Relaxed structures from a DFT study of Cd on Al's site at the top of the slip by 1/6[11-2] on (111) in Al (Fm-3m)

They can include metastable forms and reference structures, such as a clean host or a free molecule. Learned potentials proposed many of the starting structures, and made any amorphous part.

A guest at one site (Al119Cd), relaxed in r2SCAN with the slip held:
120
Lattice="8.4746 -4.8928 0 0 9.7857 0 -0.5367 1.3211 23.1766" pbc="T T T"
Al 5.65 -1.631 1.093
Al 1.412 0.815 1.093
Al 4.237 0.815 1.093
Al 7.063 0.815 1.094
Al 0 3.262 1.093
Al 2.825 3.262 1.093
Al 5.65 3.262 1.093
Al 1.412 5.71 1.093
Al 4.237 5.709 1.094
Al 7.061 5.708 1.094
Al -0.001 8.154 1.094
Al 2.824 8.155 1.092
Al 4.238 -0.817 3.392
Al 7.065 -0.817 3.393
Al -0.002 1.631 3.392
Al 2.825 1.631 3.393
Al 5.652 1.63 3.393
Al 1.412 4.079 3.392
Al 4.238 4.079 3.393
Al 7.059 4.076 3.393
Al 0 6.523 3.397
Al 2.825 6.527 3.393
Al 5.65 6.524 3.397
Al 1.411 8.969 3.392
Al 7.065 -2.449 5.706
Al 2.825 -0.002 5.697
Al 5.659 -0.005 5.693
Al 1.411 2.447 5.697
Al 4.239 2.448 5.697
Al 7.06 2.443 5.704
Al 0.004 4.891 5.706
Al 2.825 4.903 5.693
Al 5.646 4.892 5.704
Al 1.411 7.343 5.705
Al 4.238 7.343 5.706
Al -0.009 9.781 5.692
Al 5.657 -1.632 8.014
Al 1.389 0.802 7.976
Al 4.261 0.803 7.975
Al 7.07 0.81 8.011
Al 0.006 3.257 8.021
Al 2.826 3.288 7.975
Al 5.645 3.259 8.015
Al 1.415 5.715 8.014
Al 4.235 5.717 8.011
Al 7.055 5.702 8.011
Al -0.01 8.152 8.011
Al 2.824 8.163 8.021
Al 4.259 -0.847 10.346
Al 7.064 -0.82 10.34
Al -0.051 1.616 10.341
Cd 2.834 1.636 10.347
Al 5.705 1.633 10.334
Al 1.396 4.112 10.346
Al 4.266 4.123 10.334
Al 7.056 4.074 10.336
Al 0.001 6.521 10.337
Al 2.822 6.527 10.34
Al 5.647 6.526 10.337
Al 1.374 8.934 10.341
Al 5.12 -1.948 12.738
Al 7.944 -1.942 12.731
Al 0.865 0.499 12.748
Al 6.525 0.505 12.732
Al 5.114 2.952 12.733
Al 7.936 2.952 12.729
Al 0.873 5.408 12.737
Al 3.7 5.399 12.731
Al 6.525 5.397 12.728
Al 2.291 7.851 12.731
Al 3.713 0.485 12.79
Al 2.276 2.973 12.79
Al 7.934 -3.571 15.054
Al 3.703 -1.135 15.067
Al 6.526 -1.123 15.052
Al 2.284 1.318 15.064
Al 5.118 1.324 15.064
Al 7.935 1.325 15.053
Al 0.868 3.774 15.067
Al 3.706 3.77 15.065
Al 6.527 3.768 15.05
Al 2.29 6.214 15.052
Al 5.116 6.21 15.053
Al 0.874 8.657 15.054
Al 6.525 -2.755 17.359
Al 2.287 -0.312 17.363
Al 5.115 -0.311 17.363
Al 7.935 -0.307 17.363
Al 0.873 2.137 17.363
Al 3.7 2.136 17.364
Al 6.528 2.138 17.362
Al 2.288 4.585 17.363
Al 5.116 4.584 17.362
Al 7.937 4.583 17.358
Al 0.876 7.028 17.359
Al 3.702 7.026 17.362
Al 5.113 -1.942 19.665
Al 7.937 -1.94 19.665
Al 0.875 0.506 19.665
Al 3.7 0.506 19.666
Al 6.525 0.506 19.666
Al 2.288 2.952 19.666
Al 5.114 2.953 19.665
Al 7.938 2.952 19.665
Al 0.875 5.399 19.666
Al 3.702 5.398 19.666
Al 6.526 5.399 19.665
Al 2.288 7.844 19.665
Al 7.937 -3.572 21.966
Al 3.701 -1.126 21.966
Al 6.525 -1.126 21.966
Al 2.288 1.322 21.965
Al 5.114 1.321 21.966
Al 7.938 1.321 21.966
Al 0.876 3.767 21.965
Al 3.701 3.767 21.965
Al 6.526 3.767 21.966
Al 2.288 6.214 21.967
Al 5.113 6.214 21.966
Al 0.875 8.66 21.966

A guest at one site (Al119Cd), relaxed in r2SCAN with the slip held:
120
Lattice="8.4746 -4.8928 0 0 9.7857 0 -0.5367 1.3211 23.1766" pbc="T T T"
Al 5.653 -1.633 1.086
Al 1.412 0.815 1.086
Al 4.239 0.814 1.087
Al 7.062 0.815 1.088
Al -0.001 3.264 1.086
Al 2.825 3.264 1.087
Al 5.647 3.26 1.086
Al 1.412 5.712 1.086
Al 4.237 5.708 1.088
Al 7.06 5.708 1.086
Al -0.001 8.153 1.086
Al 2.826 8.153 1.086
Al 4.247 -0.821 3.382
Al 7.065 -0.816 3.394
Al -0.002 1.632 3.386
Al 2.827 1.632 3.386
Al 5.648 1.628 3.394
Al 1.412 4.088 3.382
Al 4.234 4.077 3.394
Al 7.053 4.072 3.382
Al -0.001 6.526 3.394
Al 2.826 6.526 3.393
Al 5.652 6.521 3.394
Al 1.413 8.968 3.386
Al 7.066 -2.449 5.709
Al 2.852 -0.015 5.664
Al 5.656 -0.005 5.704
Al 4.234 2.445 5.708
Al 7.054 2.444 5.705
Al 1.413 2.477 5.664
Al 0.001 4.901 5.705
Al 2.823 4.901 5.704
Al 5.643 4.888 5.705
Al 1.412 7.343 5.709
Al 4.245 7.336 5.705
Al -0.026 9.771 5.665
Al 5.648 -1.631 8.023
Cd 1.415 0.817 8.015
Al 4.283 0.817 8.023
Al 7.062 0.815 8.022
Al -0.023 3.299 8.025
Al 2.849 3.3 8.023
Al 5.651 3.263 8.021
Al 1.411 5.707 8.023
Al 4.236 5.708 8.022
Al 7.018 5.708 8.024
Al -0.022 8.117 8.023
Al 2.846 8.116 8.024
Al 4.232 -0.813 10.348
Al 5.66 1.637 10.347
Al 1.412 4.071 10.347
Al 4.249 4.083 10.346
Al 7.067 4.08 10.344
Al -0.001 6.516 10.348
Al 5.642 6.527 10.348
Al 7.054 -0.814 10.351
Al -0.026 1.642 10.391
Al 2.851 1.646 10.392
Al 2.823 6.517 10.352
Al 1.409 8.943 10.391
Al 5.112 -1.938 12.736
Al 0.876 0.506 12.746
Al 6.524 0.51 12.738
Al 5.112 2.951 12.735
Al 7.938 2.951 12.733
Al 0.878 5.397 12.736
Al 3.704 5.395 12.738
Al 6.525 5.399 12.734
Al 7.932 -1.932 12.752
Al 3.702 0.501 12.751
Al 2.285 2.956 12.751
Al 2.294 7.836 12.752
Al 7.935 -3.572 15.056
Al 3.703 -1.127 15.058
Al 6.523 -1.123 15.055
Al 2.287 1.32 15.059
Al 5.114 1.322 15.054
Al 7.938 1.321 15.051
Al 0.875 3.77 15.059
Al 3.702 3.768 15.054
Al 6.525 3.768 15.05
Al 2.289 6.211 15.055
Al 5.113 6.215 15.051
Al 0.875 8.658 15.055
Al 6.525 -2.756 17.355
Al 2.288 -0.31 17.357
Al 5.113 -0.309 17.357
Al 7.937 -0.309 17.356
Al 0.875 2.136 17.357
Al 3.701 2.137 17.356
Al 6.526 2.137 17.356
Al 2.289 4.583 17.356
Al 5.113 4.583 17.356
Al 7.937 4.583 17.356
Al 0.876 7.029 17.355
Al 3.701 7.028 17.356
Al 5.113 -1.941 19.66
Al 7.938 -1.941 19.659
Al 0.875 0.506 19.659
Al 3.701 0.506 19.66
Al 6.526 0.506 19.66
Al 2.288 2.952 19.659
Al 5.113 2.952 19.66
Al 7.937 2.952 19.66
Al 0.876 5.399 19.66
Al 3.701 5.398 19.66
Al 6.525 5.398 19.66
Al 2.288 7.845 19.66
Al 7.938 -3.572 21.96
Al 3.701 -1.126 21.96
Al 6.525 -1.125 21.96
Al 2.288 1.32 21.96
Al 5.114 1.321 21.961
Al 7.938 1.322 21.961
Al 0.876 3.767 21.961
Al 3.701 3.767 21.961
Al 6.525 3.767 21.961
Al 2.288 6.215 21.961
Al 5.113 6.213 21.96
Al 0.875 8.66 21.96

A guest at one site (Al119Cd), relaxed in r2SCAN with the slip held:
120
Lattice="8.4746 -4.8928 0 0 9.7857 0 -0.5367 1.3211 23.1766" pbc="T T T"
Al 5.652 -1.633 1.087
Al 1.412 0.814 1.081
Al 4.246 0.811 1.076
Al 7.066 0.815 1.087
Al -0.002 3.263 1.081
Al 2.826 3.263 1.081
Al 5.648 3.259 1.087
Al 1.412 5.718 1.076
Al 4.234 5.708 1.087
Al 7.053 5.704 1.076
Al -0.001 8.157 1.087
Al 2.826 8.158 1.087
Al 4.244 -0.818 3.394
Al 7.064 -0.816 3.398
Al -0.025 1.617 3.357
Al 2.85 1.616 3.357
Al 5.656 1.627 3.394
Al 1.413 4.106 3.357
Al 4.235 4.076 3.398
Al 7.055 4.075 3.395
Al 0.001 6.531 3.394
Al 2.824 6.531 3.394
Al 5.644 6.519 3.395
Al 1.413 8.972 3.398
Al 7.018 -2.446 5.716
Al 2.847 -0.038 5.715
Al 5.65 0 5.715
Cd 1.412 2.446 5.714
Al 4.282 2.447 5.715
Al 7.062 2.446 5.715
Al -0.022 4.931 5.715
Al 2.847 4.931 5.715
Al 5.65 4.893 5.715
Al 1.413 7.339 5.715
Al 4.237 7.339 5.715
Al -0.022 9.747 5.716
Al 5.643 -1.626 8.033
Al 4.234 0.817 8.029
Al 7.054 0.818 8.033
Al 5.656 3.267 8.032
Al 1.412 5.704 8.029
Al 4.245 5.711 8.032
Al 7.066 5.71 8.029
Al 0.001 8.147 8.033
Al 2.823 8.147 8.033
Al 1.413 0.786 8.072
Al -0.025 3.277 8.072
Al 2.851 3.277 8.071
Al 7.067 4.078 10.349
Al 5.653 6.527 10.349
Al 4.233 -0.815 10.35
Al 7.053 -0.811 10.363
Al -0.001 1.63 10.359
Al 2.826 1.63 10.359
Al 5.647 1.634 10.351
Al 1.413 4.078 10.359
Al 4.248 4.083 10.362
Al -0.002 6.52 10.35
Al 2.827 6.52 10.351
Al 1.412 8.96 10.363
Al 5.113 -1.94 12.735
Al 7.936 -1.94 12.74
Al 0.876 0.504 12.74
Al 3.702 0.504 12.738
Al 6.524 0.509 12.738
Al 2.288 2.952 12.741
Al 5.114 2.951 12.738
Al 7.938 2.952 12.734
Al 0.875 5.4 12.738
Al 3.7 5.4 12.738
Al 6.524 5.398 12.734
Al 2.291 7.842 12.738
Al 7.937 -3.572 15.049
Al 3.701 -1.126 15.048
Al 6.525 -1.125 15.048
Al 2.288 1.321 15.049
Al 5.113 1.321 15.049
Al 7.938 1.322 15.048
Al 0.876 3.767 15.049
Al 3.701 3.768 15.048
Al 6.526 3.767 15.048
Al 2.289 6.214 15.048
Al 5.113 6.214 15.048
Al 0.876 8.659 15.048
Al 7.938 -0.31 17.349
Al 0.875 2.137 17.349
Al 2.288 4.583 17.349
Al 6.525 -2.757 17.35
Al 2.288 -0.31 17.35
Al 5.113 -0.31 17.35
Al 3.701 2.137 17.35
Al 6.525 2.137 17.351
Al 5.113 4.583 17.351
Al 7.937 4.583 17.35
Al 0.876 7.03 17.351
Al 3.701 7.029 17.351
Al 5.113 -1.941 19.654
Al 7.938 -1.941 19.654
Al 0.875 0.505 19.653
Al 3.701 0.505 19.654
Al 6.525 0.506 19.654
Al 2.288 2.951 19.654
Al 5.114 2.951 19.655
Al 7.938 2.953 19.655
Al 0.876 5.398 19.654
Al 3.701 5.398 19.655
Al 6.525 5.398 19.654
Al 2.288 7.846 19.655
Al 7.937 -3.573 21.953
Al 3.701 -1.125 21.955
Al 6.524 -1.126 21.953
Al 2.289 1.32 21.954
Al 5.116 1.32 21.954
Al 7.937 1.323 21.954
Al 0.876 3.768 21.955
Al 3.702 3.767 21.954
Al 6.526 3.768 21.956
Al 2.289 6.215 21.954
Al 5.11 6.212 21.953
Al 0.876 8.663 21.954

A guest at one site (Al119Cd), relaxed in r2SCAN with the slip held:
120
Lattice="8.4746 -4.8928 0 0 9.7857 0 -0.5367 1.3211 23.1766" pbc="T T T"
Al 5.658 -1.634 1.088
Al 1.387 0.801 1.051
Al 4.263 0.801 1.051
Al 7.069 0.811 1.087
Al 0.002 3.261 1.091
Al 2.825 3.291 1.05
Al 5.647 3.261 1.091
Al 1.414 5.716 1.087
Al 4.236 5.716 1.087
Al 7.055 5.703 1.088
Al -0.008 8.152 1.088
Al 2.825 8.157 1.092
Al 4.26 -0.855 3.404
Al 7.062 -0.815 3.404
Al -0.045 1.631 3.405
Cd 2.825 1.631 3.407
Al 5.695 1.631 3.405
Al 1.39 4.117 3.404
Al 4.26 4.116 3.405
Al 7.062 4.078 3.405
Al 0 6.524 3.405
Al 2.825 6.524 3.404
Al 5.649 6.523 3.405
Al 1.39 8.932 3.405
Al 7.056 -2.442 5.725
Al 5.647 0.001 5.721
Al 7.069 2.451 5.724
Al -0.007 4.896 5.724
Al 2.825 4.89 5.721
Al 5.657 4.896 5.724
Al 1.414 7.332 5.725
Al 4.236 7.332 5.725
Al 0.002 9.787 5.721
Al 2.825 -0.03 5.763
Al 1.387 2.461 5.763
Al 4.263 2.461 5.763
Al 5.646 -1.63 8.034
Al 1.411 0.814 8.04
Al 4.239 0.814 8.041
Al 7.059 0.818 8.033
Al -0.009 3.268 8.045
Al 2.825 3.264 8.041
Al 5.659 3.267 8.045
Al 1.411 5.706 8.034
Al 4.238 5.705 8.034
Al 7.064 5.711 8.033
Al 2.825 8.145 8.045
Al 0.003 8.156 8.033
Al -0.001 6.524 10.35
Al 4.238 -0.818 10.352
Al 7.058 -0.814 10.352
Al -0.002 1.632 10.351
Al 2.825 1.631 10.353
Al 5.652 1.632 10.353
Al 1.411 4.079 10.352
Al 4.239 4.079 10.352
Al 7.066 4.08 10.352
Al 2.825 6.52 10.352
Al 5.65 6.524 10.35
Al 1.412 8.968 10.352
Al 5.114 -1.942 12.731
Al 7.937 -1.94 12.73
Al 0.875 0.506 12.731
Al 3.701 0.506 12.732
Al 6.526 0.506 12.732
Al 2.288 2.952 12.732
Al 5.113 2.952 12.731
Al 7.938 2.952 12.732
Al 0.875 5.399 12.731
Al 3.701 5.398 12.731
Al 6.525 5.398 12.731
Al 2.289 7.844 12.731
Al 7.937 -3.572 15.042
Al 3.701 -1.125 15.043
Al 6.526 -1.125 15.043
Al 2.288 1.321 15.042
Al 5.113 1.321 15.043
Al 7.938 1.321 15.043
Al 0.876 3.767 15.042
Al 3.701 3.767 15.042
Al 6.525 3.767 15.043
Al 2.288 6.214 15.043
Al 5.113 6.214 15.043
Al 0.875 8.661 15.042
Al 6.525 -2.757 17.345
Al 2.288 -0.31 17.344
Al 5.113 -0.31 17.345
Al 7.937 -0.31 17.345
Al 0.876 2.136 17.345
Al 3.7 2.136 17.345
Al 6.526 2.136 17.346
Al 2.288 4.583 17.345
Al 5.114 4.583 17.345
Al 7.938 4.583 17.345
Al 0.875 7.03 17.345
Al 3.701 7.03 17.345
Al 5.113 -1.941 19.649
Al 7.936 -1.941 19.647
Al 0.875 0.504 19.647
Al 3.702 0.504 19.648
Al 6.528 0.504 19.648
Al 2.288 2.952 19.648
Al 5.115 2.951 19.648
Al 7.938 2.952 19.649
Al 0.875 5.4 19.648
Al 3.701 5.4 19.648
Al 6.523 5.397 19.647
Al 2.288 7.848 19.648
Al 7.929 -3.577 21.944
Al 2.288 1.32 21.949
Al 5.122 1.316 21.944
Al 0.874 3.768 21.948
Al 3.702 3.769 21.948
Al 2.288 6.224 21.944
Al 3.702 -1.122 21.955
Al 6.528 -1.128 21.955
Al 7.941 1.32 21.955
Al 6.523 3.765 21.955
Al 5.11 6.213 21.955
Al 0.875 8.663 21.955

A guest at one site (Al119Cd), relaxed in r2SCAN with the slip held:
120
Lattice="8.4746 -4.8928 0 0 9.7857 0 -0.5367 1.3211 23.1766" pbc="T T T"
Al 5.65 -1.631 1.099
Cd 1.413 0.816 1.099
Al 4.282 0.816 1.099
Al 7.062 0.816 1.099
Al -0.023 3.301 1.099
Al 2.847 3.301 1.099
Al 5.65 3.262 1.099
Al 1.412 5.708 1.099
Al 4.237 5.708 1.099
Al 7.017 5.708 1.099
Al -0.022 8.116 1.099
Al 2.847 8.116 1.099
Al 4.235 -0.814 3.412
Al 7.054 -0.812 3.415
Al 5.657 1.636 3.415
Al 1.412 4.074 3.411
Al 4.245 4.081 3.415
Al 7.065 4.079 3.412
Al 0.001 6.516 3.416
Al 2.824 6.516 3.416
Al 5.643 6.528 3.416
Al -0.025 1.645 3.454
Al 2.85 1.646 3.454
Al 1.412 8.941 3.454
Al 7.053 -2.441 5.737
Al 2.826 -0.002 5.733
Al 5.647 0.002 5.726
Al 1.412 2.448 5.733
Al 7.066 2.447 5.725
Al 4.246 2.451 5.737
Al -0.001 4.89 5.726
Al 2.826 4.89 5.726
Al 5.652 4.895 5.726
Al 1.413 7.329 5.737
Al 4.234 7.34 5.726
Al -0.001 9.784 5.733
Al 5.647 -1.63 8.034
Al 1.412 0.815 8.034
Al 4.239 0.816 8.035
Al 7.062 0.815 8.033
Al -0.002 3.263 8.034
Al 2.826 3.264 8.035
Al 5.653 3.264 8.035
Al 1.412 5.705 8.034
Al 4.237 5.708 8.033
Al 7.061 5.709 8.034
Al 0 8.153 8.034
Al 2.825 8.152 8.035
Al 4.238 -0.816 10.345
Al 7.061 -0.816 10.345
Al 0 1.631 10.344
Al 2.826 1.631 10.345
Al 5.65 1.631 10.346
Al 1.413 4.077 10.345
Al 4.238 4.078 10.345
Al 7.062 4.077 10.345
Al 0 6.523 10.345
Al 2.825 6.523 10.345
Al 5.649 6.524 10.344
Al 1.412 8.97 10.344
Al 5.113 -1.941 12.726
Al 7.938 -1.941 12.725
Al 0.876 0.506 12.725
Al 3.701 0.506 12.725
Al 6.526 0.505 12.726
Al 2.288 2.952 12.725
Al 5.113 2.952 12.726
Al 7.937 2.952 12.725
Al 0.876 5.399 12.726
Al 3.701 5.398 12.726
Al 6.525 5.398 12.725
Al 2.288 7.845 12.725
Al 7.938 -3.572 15.037
Al 3.701 -1.125 15.037
Al 6.525 -1.125 15.037
Al 2.288 1.32 15.037
Al 5.114 1.321 15.038
Al 7.938 1.322 15.038
Al 0.876 3.768 15.037
Al 3.701 3.768 15.037
Al 6.525 3.767 15.037
Al 2.288 6.215 15.038
Al 5.112 6.214 15.037
Al 0.875 8.66 15.036
Al 6.524 -2.757 17.338
Al 2.29 -0.311 17.339
Al 5.116 -0.311 17.339
Al 7.937 -0.308 17.339
Al 0.876 2.137 17.339
Al 3.702 2.136 17.339
Al 6.525 2.137 17.34
Al 2.289 4.585 17.339
Al 5.11 4.581 17.338
Al 7.937 4.582 17.338
Al 0.876 7.033 17.338
Al 3.701 7.029 17.34
Al 5.115 -1.943 19.649
Al 7.937 -1.94 19.642
Al 0.876 0.504 19.642
Al 3.71 0.5 19.637
Al 6.528 0.505 19.649
Al 5.111 2.95 19.649
Al 2.289 2.953 19.642
Al 7.937 2.955 19.649
Al 0.876 5.408 19.637
Al 3.697 5.397 19.649
Al 6.517 5.394 19.637
Al 2.289 7.847 19.649
Al 7.913 -3.586 21.918
Al 2.313 1.307 21.918
Al 0.876 3.796 21.917
Al 3.708 -1.128 21.956
Al 6.528 -1.127 21.959
Al 5.119 1.317 21.955
Al 7.939 1.329 21.955
Al 3.698 3.766 21.959
Al 6.518 3.765 21.956
Al 2.287 6.221 21.955
Al 5.107 6.209 21.956
Al 0.876 8.663 21.96
